Relaxed point defects in Sr2ScO3F (P4/nmm)

Each is one defect in a periodic cell, named by the atoms that it adds and removes. Nearby atoms may have rearranged, and its site needn't be the most stable one. Unless it was free, the lattice is the bulk crystal's, which may come from another functional.

F in place of one Sc atom (F17O48Sc15Sr32, charge -4), loosely relaxed in r2SCAN:
112
Lattice="8.0889 8.0889 0 -8.0889 8.0889 0 0 0 12.8762" pbc="T T T"
O -1.058 2.718 1.033
O 3.166 11.431 1.029
O 3.062 3.512 1.067
O -4.601 6.823 1.075
O 2.995 6.826 1.122
O 6.397 7.286 1.119
O -0.999 7.361 1.081
O -1.091 10.682 1.055
Sr 1.193 13.345 1.088
Sr -2.945 5.023 1.197
Sr 4.948 9.213 1.239
Sr 1.078 5.116 1.296
Sr 5.011 5.155 1.257
Sr -3.042 9.005 1.261
Sr 0.932 9.097 1.278
Sr 0.883 0.958 1.383
Sc -1.02 2.994 3
Sc 3.041 3.113 3.003
Sc -4.986 7.042 2.988
Sc 6.955 7.113 2.989
O -5.045 9.12 3.02
Sc -1.03 11.092 2.985
Sc 3.031 11.21 3.004
O -1.005 5.06 3.057
Sc -1.017 7.128 3.085
Sc 3.037 7.065 3.121
O 3.027 9.132 3.058
O -1.073 13.152 3.059
O 0.992 15.174 3.175
O 1.006 3.048 3.349
O 1.004 11.134 3.305
O -3.032 3.051 3.375
O 1.006 7.094 3.398
O -3.043 11.13 3.4
O -3.01 7.103 3.531
O -5.051 5.08 3.614
O 5.017 7.083 3.648
O -1.013 9.116 3.635
O 7.069 9.1 3.562
O 3.023 5.07 3.68
Sr -6.965 9.069 4.786
Sr 1.115 9.165 4.845
Sr 0.881 13.201 4.783
Sr -2.92 5.041 4.879
Sr 0.884 5.021 4.876
Sr -3.18 9.137 4.871
Sr 4.971 9.163 4.901
Sr -2.902 13.116 4.916
F -0.977 6.621 5.533
F 3.051 10.761 5.515
F -0.97 11.528 5.52
F -1.023 3.423 5.589
F -5.128 7.528 5.564
F 2.963 7.59 5.562
F -5.098 10.699 5.558
F -0.901 14.76 5.64
F 0.626 1.066 7.095
F 1.516 13.18 7.137
F 1.455 5.05 7.233
F -3.447 5.197 7.242
F -2.622 9.087 7.233
F 0.46 9.069 7.159
F 4.635 4.976 7.28
F 5.549 9.115 7.253
Sr 3.078 6.964 7.938
Sr -1.075 7.176 7.943
Sr -1.048 11.017 7.937
Sr 3.112 11.291 7.939
Sr 2.895 2.987 8.049
Sr -0.853 2.8 8.116
Sr -5.127 6.993 8.076
Sr 7.3 7.339 8.163
O 3.029 9.108 9.116
O -0.996 5.07 9.168
O -4.959 9.054 9.241
O 1.038 11.079 9.185
O -0.993 13.112 9.219
O 0.997 7.132 9.302
O -2.999 3.032 9.417
O 5.081 7.094 9.398
O -3.06 11.14 9.428
O 1.049 3.172 9.568
O -2.974 7.062 9.561
O 1.046 14.998 9.622
Sc 0.992 5.116 9.744
O 3.057 5.159 9.72
O -1.003 9.128 9.726
Sc 1.052 9.115 9.702
Sc -2.969 13.171 9.712
Sc -3.091 9.106 9.805
Sc 5.006 9.113 9.823
O 3.07 13.043 9.791
Sc -2.953 5.034 9.869
O 6.992 9.097 9.946
Sc 0.984 13.033 9.863
Sr -0.725 2.971 11.434
Sr 3.123 3.221 11.446
Sr -5.458 7.627 11.371
Sr -0.99 7.048 11.498
Sr 2.979 7.093 11.531
Sr -1.148 11.055 11.539
Sr 2.944 11.072 11.513
Sr 7.039 7.097 11.551
O 1.258 9.032 11.728
O -2.811 13.076 11.735
O -2.437 4.948 11.775
O 0.855 5.302 11.773
O 4.535 9.065 11.772
O -3.326 9.307 11.796
O 0.793 12.483 11.766
F 1.389 1.783 12.106
O -7.221 7.247 12.81

F in place of one Sc atom (F17O48Sc15Sr32, charge -1, atomic moments summing to 0.8 μB), loosely relaxed in r2SCAN:
112
Lattice="8.0889 8.0889 0 -8.0889 8.0889 0 0 0 12.8762" pbc="T T T"
O -1.057 3.184 1.103
O -1.079 6.757 1.101
O -5.029 7.343 1.09
O 3.161 7.422 1.113
O -5.022 10.85 1.087
O 3.164 10.783 1.114
O -1.08 11.441 1.1
O -1.054 15.018 1.106
Sr 5.18 9.101 1.232
Sr -3.006 5.017 1.328
Sr 5.086 5.093 1.329
Sr 0.923 5.029 1.408
Sr -3.101 9.099 1.379
Sr 1.104 9.1 1.421
Sr 0.925 13.174 1.408
Sr -7.002 9.096 1.498
Sc -1.02 3.067 3.124
O 3.049 5.078 3.099
Sc -5.041 7.091 3.062
Sc -1.036 7.056 3.076
Sc 3.066 7.143 3.102
O -1.018 9.1 3.119
Sc -5.04 11.109 3.057
Sc -1.036 11.144 3.076
Sc 3.069 11.056 3.104
O 3.049 13.121 3.102
Sc -1.019 15.133 3.126
O -1.013 1.011 3.248
O 1.024 3.044 3.31
O -7.064 7.068 3.321
O 1.015 7.089 3.335
O 1.016 11.11 3.33
O -3.045 7.101 3.474
O 5.066 7.092 3.513
O -3.045 11.101 3.477
O 5.067 11.106 3.521
O -1.02 5.069 3.566
O -5.086 9.101 3.569
O -1.017 13.131 3.566
O 3.024 9.099 3.741
Sr 0.927 1.014 4.912
Sr 4.947 5.033 4.92
Sr -3.142 5.078 4.921
Sr 1.091 5.058 4.895
Sr 0.881 9.1 4.919
Sr 1.094 13.139 4.894
Sr -3.031 9.102 4.994
Sr 5.168 9.098 4.997
F -0.772 2.977 5.49
F -0.788 15.224 5.489
F 2.985 6.688 5.58
F -0.987 7.445 5.577
F -0.984 10.759 5.574
F 2.982 11.509 5.58
F 2.992 3.551 5.654
F -5.088 6.561 5.654
F -5.651 9.099 6.716
F -2.617 5.189 7.317
F 0.693 5.305 7.333
F 4.202 9.101 7.307
F 0.7 12.898 7.332
F -2.621 12.997 7.318
F -0.097 1.009 7.418
F 1.191 9.095 7.404
F -2.935 9.124 7.491
O 6.451 9.1 7.484
Sr -0.935 3.396 7.927
Sr -0.939 14.802 7.926
Sr 2.906 7.116 7.999
Sr 2.907 11.085 7.999
Sr -1.053 7.117 8.061
Sr -1.057 11.082 8.061
Sr -5.183 7.246 8.163
Sr -5.173 10.953 8.161
O -2.896 3.003 9.371
O 3.022 5.103 9.359
O 5.192 7.11 9.366
O 3.02 13.097 9.36
O 0.866 3.134 9.532
O -1.005 9.1 9.545
O 0.86 15.065 9.532
O -3.096 7.074 9.608
O 1.027 7.121 9.608
O -3.097 11.128 9.632
O 1.026 11.079 9.604
Sc 5.016 9.1 9.711
O -1.032 5.182 9.795
O -1.033 13.017 9.791
Sc -3.078 5.051 9.856
Sc 1.021 5.086 9.903
Sc 5.011 5.063 9.861
O -5.056 9.098 9.884
Sc -3.033 9.099 9.926
Sc 1.019 13.114 9.903
Sc 0.983 9.101 9.986
O 3.076 9.101 9.965
Sr 2.829 2.894 11.525
Sr -0.911 3.03 11.521
Sr -5.257 7.212 11.527
Sr -0.912 15.166 11.522
Sr 3.004 6.99 11.622
Sr -1.062 7.142 11.601
O 5.652 9.098 11.608
Sr -1.066 11.056 11.601
Sr 3.006 11.214 11.621
O -3.256 4.882 11.826
O 4.843 5.25 11.828
O 1.248 5.039 11.897
O -2.772 9.09 11.905
O 1.245 13.158 11.896
O 0.929 1.011 11.973
O 0.739 9.104 11.952

F in place of one Sc atom (F17O48Sc15Sr32, charge -3, atomic moments summing to 0.9 μB), relaxed in r2SCAN:
112
Lattice="8.0889 8.0889 0 -8.0889 8.0889 0 0 0 12.8762" pbc="T T T"
O 0.693 15.288 0.124
O -4.742 6.837 1.003
O 6.645 7.327 1.048
O 3.154 11.394 1.041
O -1.036 2.736 1.057
O 3.076 3.488 1.077
O 3.053 6.811 1.09
O -1.015 7.39 1.059
O -1.071 10.75 1.064
Sr -2.991 5.049 1.193
Sr 5.049 5.136 1.245
Sr 4.994 9.192 1.235
Sr 1.126 13.165 1.181
Sr 1.076 5.117 1.29
Sr -3.038 9.057 1.266
Sr 0.949 9.105 1.262
Sr 0.907 1.075 1.466
Sc -5.012 7.052 2.95
Sc -1.026 3.023 3.027
Sc 3.059 3.131 3.027
Sc 7.035 7.116 3.014
O -5.048 9.133 3.029
Sc -1.023 11.092 3.016
Sc 3.05 11.189 3.023
O -1.018 13.159 3.045
O -1.014 5.077 3.056
Sc -1.016 7.14 3.055
Sc 3.049 7.062 3.079
O 3.045 9.123 3.059
O -7.074 7.104 3.244
O 1.015 3.065 3.339
O 1.018 11.136 3.293
O -3.026 3.048 3.402
O -3.026 7.112 3.434
O 1.014 7.095 3.351
O -3.03 11.148 3.423
O 5.056 7.088 3.496
O -0.986 1.021 3.559
O -5.05 5.085 3.57
O -1.011 9.118 3.637
O 3.037 5.084 3.688
Sr -6.946 9.089 4.826
Sr 1.122 9.144 4.839
Sr 0.919 13.198 4.814
Sr 0.89 5.047 4.876
Sr -2.933 5.077 4.868
Sr -3.174 9.116 4.872
Sr 4.991 9.135 4.884
Sr -2.895 13.151 4.909
F -0.996 6.661 5.515
F 3.011 7.551 5.531
F 3.034 10.772 5.5
F -0.95 11.553 5.516
F -1.009 3.431 5.576
F -5.096 7.509 5.578
F -5.09 10.7 5.562
F -0.932 14.807 5.562
F 0.669 1.043 7.135
F 1.431 5.027 7.242
F -3.469 5.208 7.231
F -2.66 9.08 7.25
F 0.463 9.058 7.156
F 5.545 9.099 7.247
F 1.449 13.242 7.194
F 4.652 4.979 7.277
Sr 3.065 6.957 7.931
Sr -1.082 7.17 7.949
Sr -1.057 11.008 7.936
Sr 3.096 11.295 7.934
Sr -0.851 2.804 8.112
Sr 2.88 2.951 8.061
Sr -5.143 7.01 8.109
Sr 7.306 7.324 8.134
O 3.024 9.105 9.103
O -1.005 5.066 9.177
O 1.027 11.077 9.194
O -0.999 13.109 9.229
O 0.996 7.125 9.314
O -4.991 9.037 9.333
O -3.016 3.036 9.409
O 5.082 7.084 9.399
O -3.069 11.124 9.429
O 1.041 3.157 9.597
O -2.987 7.062 9.561
Sc 0.983 5.107 9.745
O 3.049 5.138 9.702
O -1.008 9.122 9.742
Sc 1.051 9.111 9.705
Sc -2.987 13.151 9.688
O 0.99 15.011 9.73
Sc -3.095 9.098 9.825
Sc 4.998 9.116 9.79
O 3.059 13.061 9.772
Sc -2.963 5.036 9.866
O 6.984 9.094 9.896
Sc 0.984 13.028 9.869
Sr -0.753 2.951 11.436
Sr 3.089 3.194 11.443
Sr 6.988 7.084 11.417
Sr -5.506 7.633 11.417
Sr -0.979 7.034 11.491
Sr 2.982 7.089 11.51
Sr -1.145 11.07 11.528
Sr 2.975 11.071 11.51
O 1.275 9.052 11.727
O -2.821 13.112 11.719
O -2.47 4.935 11.778
O 0.861 5.269 11.776
O 4.593 9.043 11.762
O -3.336 9.291 11.809
O 0.815 12.515 11.784
F 1.377 1.673 12.12

O in place of one F atom (F15O49Sc16Sr32, charge -1), relaxed in r2SCAN:
112
Lattice="8.0889 8.0889 0 -8.0889 8.0889 0 0 0 12.8762" pbc="T T T"
O -1 2.72 1.082
O 2.999 3.334 1.069
O -5.086 6.777 1.069
O 3.042 6.766 1.068
O -0.999 7.39 1.065
O 7.082 7.39 1.082
O -0.996 10.813 1.066
O 3.039 11.433 1.068
Sr 0.982 1.01 1.327
Sr 5.015 5.048 1.313
Sr -3.075 5.063 1.315
Sr 1.045 5.055 1.323
Sr -2.994 9.102 1.339
Sr 0.983 9.101 1.315
Sr 5.1 9.1 1.315
Sr 1.046 13.146 1.324
Sc 3.038 7.036 3.05
Sc -1.008 7.115 3.046
Sc -1.007 11.086 3.046
Sc -1.007 2.987 3.07
Sc 3.022 3.065 3.06
O -1.008 5.057 3.08
Sc -5.067 7.046 3.06
Sc 7.082 7.125 3.07
O -5.041 9.1 3.077
O 3.038 9.1 3.079
Sc 3.037 11.164 3.05
O -1.008 13.144 3.082
O -3.031 7.076 3.341
O -3.03 11.125 3.342
O -3.035 3.037 3.38
O 1.01 3.034 3.411
O 1.014 7.08 3.37
O 5.054 7.075 3.379
O 1.015 11.12 3.369
O 1.009 15.167 3.411
O 3.029 5.057 3.632
O -1.009 9.1 3.627
O 3.029 13.143 3.631
O 7.072 9.101 3.667
Sr -2.937 5.075 4.88
Sr 0.9 5.056 4.883
Sr -3.135 9.101 4.87
Sr 1.12 9.1 4.874
Sr 4.946 9.101 4.886
Sr -2.935 13.126 4.88
Sr 0.9 13.143 4.885
Sr -6.977 9.101 5.01
F -4.984 7.444 5.54
F -4.982 10.758 5.54
F -1.041 3.464 5.56
F -1.021 6.705 5.553
F 3.028 7.465 5.562
F 3.02 10.736 5.561
F -1.011 11.495 5.553
F -1.044 14.741 5.559
F 1.397 5.01 7.301
F 4.627 5 7.286
F -3.471 5.111 7.285
F -2.681 9.105 7.3
F 0.573 9.097 7.262
F 5.444 9.107 7.297
F 1.396 13.194 7.302
O 0.773 1.014 7.456
Sr -0.948 2.881 7.968
Sr 2.982 3.07 7.989
Sr 3.046 6.946 7.983
Sr -5.107 7.043 7.989
Sr -1.028 7.186 7.984
Sr 7.14 7.232 7.967
Sr -1.027 11.015 7.986
Sr 3.045 11.257 7.983
O -1.008 5.059 9.218
O 3.031 9.1 9.192
O -1.007 13.141 9.218
O -5.025 9.101 9.384
O -3.028 7.081 9.502
O 1.014 7.088 9.453
O 5.055 7.078 9.476
O -3.028 11.12 9.5
O 1.015 11.111 9.454
O 5.054 11.122 9.477
O 1.013 3.063 9.625
O 1.013 15.137 9.623
Sc -7.067 9.099 9.666
Sc -2.99 5.053 9.814
Sc 0.968 5.075 9.826
O 3.034 5.062 9.786
Sc -3.051 9.101 9.85
O -0.994 9.1 9.782
Sc 1.064 9.099 9.808
Sc 5.006 9.101 9.811
O 7.047 9.1 9.838
Sc -2.989 13.145 9.814
Sc 0.969 13.126 9.827
O 3.033 13.139 9.787
Sr -0.963 3.037 11.534
Sr -1.023 7.037 11.547
Sr 3.035 7.102 11.544
Sr -5.114 7.179 11.52
Sr -5.11 11.021 11.52
Sr 3.041 11.097 11.544
Sr -1.027 11.161 11.547
Sr -0.954 15.162 11.535
O -2.713 5.037 11.801
O 0.706 5.127 11.814
O -6.829 9.1 11.809
O -3.288 9.099 11.835
O 1.33 9.1 11.795
O 4.716 9.097 11.802
O 0.708 13.067 11.814
O -2.708 13.167 11.8

O in place of one Sr atom (F16O49Sc16Sr31, charge -2), relaxed in r2SCAN:
112
Lattice="8.0889 8.0889 0 -8.0889 8.0889 0 0 0 12.8762" pbc="T T T"
O -1.519 3.121 1.068
O -5.121 6.637 1.059
O -0.692 7.108 1.08
O 2.73 7.104 1.078
O -1.205 11.108 1.117
O 3.224 11.104 1.11
O -4.553 11.227 1.069
O -0.957 14.731 1.063
Sr 1.016 5.096 1.349
Sr 1.006 13.123 1.326
Sr -3.113 5.065 1.355
Sr 1.012 9.106 1.364
Sr -3.003 9.176 1.369
Sr 5.025 9.168 1.366
Sr -2.956 13.162 1.358
Sc -1.033 3.002 2.979
Sc -5.13 7.08 2.98
Sc -5.033 11.095 2.983
Sc -0.938 15.17 2.985
O 1.012 3.124 3.143
O -3.031 7.082 3.125
Sc -0.974 7.071 3.062
Sc 2.999 7.071 3.064
O 5.054 7.082 3.134
Sc -1.055 11.138 3.131
Sc 3.076 11.137 3.122
O 1.011 11.127 3.184
O -1.014 5.05 3.356
O 3.038 5.052 3.371
O -4.984 9.088 3.382
O -1.006 9.099 3.397
O 3.029 9.099 3.391
O 7.009 9.087 3.392
O -5.041 5.057 3.506
O -1.027 13.149 3.507
O 1.013 7.067 3.635
O 1.011 15.115 3.638
O -3.027 3.027 3.655
O -3.041 11.12 3.661
Sr 1.013 1.133 4.737
Sr 1.011 4.922 4.877
Sr -3.006 5.167 4.89
Sr 5.03 5.172 4.894
Sr -3.052 8.981 4.893
Sr 5.073 8.983 4.895
Sr 1.013 9.181 4.9
Sr 1.012 13.049 4.919
F 2.648 3.036 5.604
F -0.631 3.055 5.608
F -1.357 7.08 5.585
F 3.382 7.095 5.588
F -0.626 11.065 5.616
F 2.648 11.057 5.619
F -4.599 7.079 5.661
F 6.619 7.08 5.662
F -7.086 8.71 7.211
F -3.046 4.65 7.335
F 1.022 5.498 7.302
F 1.008 8.73 7.343
F -3.028 9.48 7.34
F 5.053 9.475 7.346
F -3.045 12.747 7.336
F 1.019 13.474 7.347
Sr -1.114 3.002 8.008
Sr -5.187 7.111 8.023
Sr -0.903 7.093 8.007
Sr 2.926 7.095 8.007
Sr -4.956 11.095 8.004
Sr -1.129 11.117 8.019
Sr 3.146 11.117 8.021
Sr -0.883 15.206 8.022
O 1.012 3.035 9.171
O -3.033 7.089 9.257
O 5.053 7.09 9.256
O 1.01 11.12 9.256
O -5.049 5.051 9.539
O -1.008 5.056 9.464
O 3.03 5.058 9.477
O -1.015 9.102 9.533
O 3.036 9.102 9.541
O -1.02 13.143 9.512
O -0.999 1.023 9.573
O -5.067 9.116 9.568
O 1.008 15.164 9.665
Sc 1.011 4.999 9.802
Sc -3.028 5.105 9.809
Sc 5.052 5.105 9.804
O 1.013 7.082 9.775
Sc 1.009 9.142 9.838
O -3.023 11.121 9.804
O 5.045 11.119 9.811
Sc 1.008 13.124 9.802
Sc 1.012 1.077 9.942
Sc -3.041 9.059 9.872
Sc 5.064 9.058 9.874
Sr -1.103 3.175 11.629
Sr 3.132 3.176 11.627
Sr -5.026 7.049 11.622
Sr -1.013 7.072 11.576
Sr 3.046 7.064 11.571
Sr 7.053 7.052 11.624
Sr -0.966 11.137 11.577
Sr 2.976 11.137 11.571
O 1.004 4.86 11.8
O -2.921 5.312 11.791
O 4.963 5.305 11.789
O -3.007 8.796 11.849
O 5.027 8.783 11.849
O 1.005 9.412 11.82
O 0.998 12.846 11.787
O 1.01 1.923 11.867
O -7.065 8.538 11.941

O in place of one Sr atom (F16O49Sc16Sr31, charge -4), relaxed in r2SCAN:
112
Lattice="8.0889 8.0889 0 -8.0889 8.0889 0 0 0 12.8762" pbc="T T T"
O -1.299 2.777 1.013
O 3.068 3.279 0.998
O -5.03 6.713 1.012
O 2.992 6.936 1.006
O 6.845 7.177 1.038
O -1.061 10.833 1.048
O 3.069 11.409 1.03
O -1.011 7.435 1.056
Sr -3.072 5.045 1.317
Sr 1.118 4.999 1.348
Sr 5.045 9.036 1.312
Sr 0.951 9.1 1.322
Sr -3.125 9.178 1.334
Sr 1.017 13.114 1.335
Sr 4.9 4.965 1.362
Sr 0.91 1.011 1.497
O -5.068 9.056 2.945
Sc -1.095 2.985 3.001
O 0.895 3.103 2.966
Sc -5.122 7.047 3.026
Sc 2.984 7.068 3.017
Sc -1.059 11.049 3.04
Sc 3.024 11.17 3.016
O -1.069 5.08 3.065
Sc -1.044 7.134 3.052
Sc 6.994 7.055 3.05
O 3.046 9.124 3.106
O 0.935 15.022 3.059
O 0.996 11.094 3.174
Sc 2.892 2.986 3.25
O 2.947 5.087 3.291
O -3.069 7.079 3.292
O 6.895 9.065 3.335
O -3.086 11.079 3.261
O -1.097 13.065 3.258
O 0.976 7.129 3.378
O 4.973 7.018 3.45
O 5.001 11.175 3.478
O 2.985 13.128 3.585
O -1.082 9.106 3.723
Sr 4.955 9.079 4.849
Sr 0.936 4.9 4.859
Sr 4.898 4.916 4.923
Sr -2.993 5.133 4.876
Sr -3.324 9.133 4.913
Sr 1.084 9.151 4.905
Sr 0.906 13.229 4.868
O 2.802 3.188 5.312
F -4.919 7.144 5.478
F -1.105 3.501 5.587
F -1.02 6.627 5.575
F 2.988 7.437 5.566
F 3.043 10.68 5.612
F -1.112 14.629 5.624
F -0.046 11.208 5.776
F -2.741 11.034 6.348
F -2.946 8.536 7.335
F 5.435 9.065 7.299
F 1.439 13.258 7.338
F -3.437 5.076 7.352
F 1.254 5.199 7.358
F 4.6 5.323 7.392
F 0.715 8.846 7.373
F 0.592 0.929 7.532
Sr 3.055 3.118 7.735
Sr -0.994 2.88 7.946
Sr -5.043 7.029 7.939
Sr 2.935 7.019 7.987
Sr -1.029 7.088 7.981
Sr 7.055 7.169 7.966
Sr -1.017 10.999 7.954
Sr 3 11.252 7.977
O -1.039 5.009 9.239
O 2.997 9.107 9.246
O -1.034 13.136 9.22
O -5.083 9.09 9.264
O -3.066 11.105 9.421
O 1.006 11.118 9.448
O 5.027 11.104 9.444
O 0.997 3.021 9.459
O 0.963 7.067 9.638
O 5.027 7.084 9.56
O 0.99 15.148 9.58
O -3.047 7.043 9.65
O -1.045 9.101 9.692
Sc -3.016 5.026 9.833
Sc 0.952 5.017 9.809
O 2.992 5.07 9.76
Sc -7.072 9.095 9.799
Sc -3.109 9.089 9.783
Sc 1.006 9.103 9.802
Sc 4.989 9.098 9.819
O 7.035 9.096 9.839
Sc -3.051 13.123 9.752
Sc 0.947 13.137 9.814
O 3.011 13.122 9.822
Sr 2.997 7.119 11.507
Sr -5.093 7.16 11.536
Sr -5.095 11.067 11.531
Sr -1.096 11.145 11.547
Sr 3.003 11.073 11.545
Sr -1.072 15.062 11.539
Sr -1.02 3.044 11.557
Sr -1.037 7.008 11.555
O -2.705 5.002 11.799
O 0.692 4.982 11.798
O -6.838 9.111 11.828
O -3.326 9.145 11.769
O 4.667 9.11 11.781
O 1.242 9.171 11.789
O -2.799 13.078 11.751
O 0.644 13.075 11.793

O in place of one Sr atom (F16O49Sc16Sr31, charge -1, atomic moments summing to 0.9 μB), loosely relaxed in r2SCAN:
112
Lattice="8.0889 8.0889 0 -8.0889 8.0889 0 0 0 12.8762" pbc="T T T"
O -5.124 6.668 1.041
O -0.944 14.752 1.039
O -1.496 3.131 1.056
O -0.696 7.108 1.082
O 2.716 7.112 1.082
O -1.214 11.103 1.113
O 3.239 11.108 1.117
O -4.572 11.215 1.054
Sr 1.011 13.124 1.329
Sr -3.11 5.067 1.366
Sr 1.009 5.106 1.358
Sr 1.012 9.106 1.375
Sr -3.005 9.174 1.372
Sr 5.023 9.176 1.374
Sr -2.956 13.153 1.365
Sc -1.032 3.009 2.981
Sc -5.133 7.09 2.977
Sc -5.037 11.096 2.978
Sc -0.934 15.178 2.974
O -3.037 7.086 3.13
Sc -0.978 7.075 3.068
Sc 2.999 7.076 3.068
O 5.059 7.086 3.128
Sc -1.052 11.141 3.124
Sc 3.073 11.141 3.128
O 1.01 3.125 3.156
O 1.01 11.132 3.179
O -1.017 5.055 3.369
O 3.038 5.055 3.362
O -4.989 9.093 3.391
O -1.008 9.104 3.395
O 3.03 9.104 3.401
O 7.009 9.094 3.388
O -5.047 5.067 3.489
O -1.022 13.155 3.486
O -3.027 3.037 3.649
O 1.011 7.075 3.635
O -3.042 11.126 3.643
O 1.01 15.122 3.637
Sr 1.01 1.136 4.742
Sr 1.013 4.929 4.88
Sr -3.017 5.179 4.883
Sr 5.038 5.176 4.881
Sr -3.051 8.99 4.89
Sr 5.074 8.987 4.891
Sr 1.009 9.19 4.901
Sr 1.009 13.056 4.916
F -0.614 3.03 5.62
F 2.64 3.028 5.619
F -1.376 7.089 5.594
F 3.399 7.084 5.594
F -0.624 11.083 5.617
F 2.635 11.082 5.62
F -4.624 7.097 5.662
F 6.642 7.091 5.663
F -3.054 4.674 7.343
F 1.012 5.483 7.323
F 1.009 8.717 7.348
F -3.031 9.485 7.348
F 5.058 9.485 7.347
F -3.013 12.763 7.343
F -7.078 8.762 7.4
F 1.01 13.547 7.363
Sr -1.14 3.032 7.991
Sr -5.142 7.075 8.015
Sr -0.9 7.091 8.003
Sr 2.922 7.091 8.003
Sr -4.927 11.12 7.991
Sr -1.121 11.115 8.014
Sr 3.143 11.113 8.013
Sr -0.925 15.163 8.016
O 1.012 3.029 9.198
O 1.011 11.124 9.246
O -3.03 7.087 9.267
O 5.053 7.087 9.267
O -1.005 5.049 9.475
O 3.027 5.048 9.472
O -5.051 5.062 9.53
O -1.011 9.103 9.53
O 3.034 9.103 9.529
O -1.014 13.151 9.538
O -1.002 1.019 9.558
O -5.064 9.108 9.557
Sc 1.011 1.064 9.682
Sc 1.012 5.011 9.815
Sc -3.025 5.1 9.798
Sc 5.046 5.1 9.8
O -7.077 7.097 9.758
O 1.011 7.076 9.803
Sc 1.012 9.142 9.834
O -3.023 11.122 9.8
O 5.046 11.121 9.799
Sc 1.013 13.1 9.823
Sc -3.03 9.062 9.861
Sc 5.053 9.062 9.862
Sr -1.13 3.191 11.613
Sr 3.153 3.19 11.611
Sr -4.953 7.012 11.602
Sr 6.974 7.01 11.601
Sr -1.026 7.085 11.585
Sr 3.046 7.089 11.586
Sr -0.957 11.118 11.589
Sr 2.984 11.116 11.592
O 1.011 1.768 11.839
O 1.015 4.773 11.801
O -2.928 5.3 11.783
O 4.942 5.304 11.784
O -3.003 8.792 11.837
O 5.029 8.796 11.838
O 1.01 9.409 11.816
O 1.019 12.812 11.788
O -7.081 8.492 12.003

O in place of one Sr atom (F16O49Sc16Sr31, charge -3, atomic moments summing to 0.8 μB), loosely relaxed in r2SCAN:
112
Lattice="8.0889 8.0889 0 -8.0889 8.0889 0 0 0 12.8762" pbc="T T T"
O -1.287 2.751 1.011
O 3.088 3.413 1.028
O -5.035 6.71 1.012
O -0.976 7.402 1.049
O -1.043 10.81 1.033
O 3.052 11.375 1.03
O 3.003 6.826 1.089
O 6.853 7.189 1.053
Sr -3.094 5.017 1.32
Sr 1.06 5.049 1.336
Sr 4.99 5.037 1.338
Sr 5.04 9.04 1.323
Sr -3.055 9.111 1.325
Sr 0.964 9.099 1.32
Sr 1.026 13.117 1.329
Sr 0.864 0.966 1.487
O 0.913 3.11 2.943
O -5.055 9.075 2.932
Sc -1.087 2.973 2.994
Sc -5.124 7.05 3.019
Sc -1.04 7.112 3.041
Sc -1.046 11.048 3.017
Sc 3.022 11.15 3.016
Sc 2.928 2.999 3.061
O -1.083 5.063 3.075
Sc 2.992 7.053 3.099
Sc 7.01 7.057 3.074
O 3.037 9.088 3.102
O 0.943 15.027 3.074
O 1 11.083 3.189
O -1.077 13.064 3.215
O -3.065 7.077 3.264
O -3.071 11.068 3.283
O 0.975 7.082 3.41
O 6.905 9.062 3.352
O 4.985 6.993 3.471
O 5 11.152 3.456
O 2.992 13.121 3.543
O 2.957 5.038 3.585
O -1.068 9.087 3.669
Sr 0.818 4.948 4.863
Sr -3.018 5.117 4.869
Sr -3.25 9.075 4.874
Sr 4.963 9.095 4.863
Sr 1.062 9.166 4.905
Sr 0.926 13.203 4.856
Sr -3.06 12.987 4.952
O 2.784 3.394 5.252
F -4.913 7.146 5.447
F -1.138 3.475 5.584
F -1.066 6.651 5.559
F 2.987 7.531 5.573
F 3.004 10.734 5.582
F -1.079 14.622 5.603
F -0.238 11.234 5.687
F -2.896 10.958 6.412
F -3.422 5.067 7.35
F -2.944 8.479 7.302
F 5.437 9.079 7.299
F 1.444 13.236 7.315
F 1.233 5.193 7.356
F 4.618 5.316 7.388
F 0.674 8.879 7.356
F 0.605 0.963 7.516
Sr 3.06 3.168 7.841
Sr -5.033 7.025 7.931
Sr -1.042 10.992 7.944
Sr -1.009 2.887 7.962
Sr 2.944 7.024 7.978
Sr -1.038 7.086 7.985
Sr 7.068 7.184 7.956
Sr 3.007 11.25 7.981
O -5.077 9.111 9.243
O 2.995 9.111 9.236
O -1.032 13.14 9.2
O -1.042 5.015 9.263
O -3.063 11.113 9.444
O 0.99 11.116 9.448
O 1.001 3.029 9.463
O 5.028 7.087 9.542
O 5.026 11.101 9.47
O 0.973 7.067 9.621
O 0.999 15.155 9.567
O 3.001 5.053 9.741
O -3.062 7.045 9.666
O -1.051 9.096 9.697
Sc -3.024 5.025 9.847
Sc 0.952 5.026 9.807
Sc -7.065 9.102 9.796
Sc -3.112 9.088 9.802
Sc 1.007 9.099 9.8
Sc 4.985 9.092 9.83
O 7.039 9.098 9.842
Sc -3.032 13.141 9.756
Sc 0.947 13.139 9.806
O 3.007 13.115 9.814
Sr -1.031 7 11.54
Sr 2.992 7.096 11.542
Sr -5.103 7.151 11.538
Sr 3.001 11.058 11.539
Sr -1.083 11.153 11.532
Sr -1.055 15.084 11.539
Sr -1.02 3.049 11.552
Sr -5.088 11.085 11.553
O -2.71 5.001 11.811
O 0.714 4.992 11.8
O -6.828 9.129 11.831
O 1.253 9.143 11.789
O 4.653 9.069 11.793
O -3.341 9.152 11.787
O -2.784 13.111 11.755
O 0.647 13.087 11.787
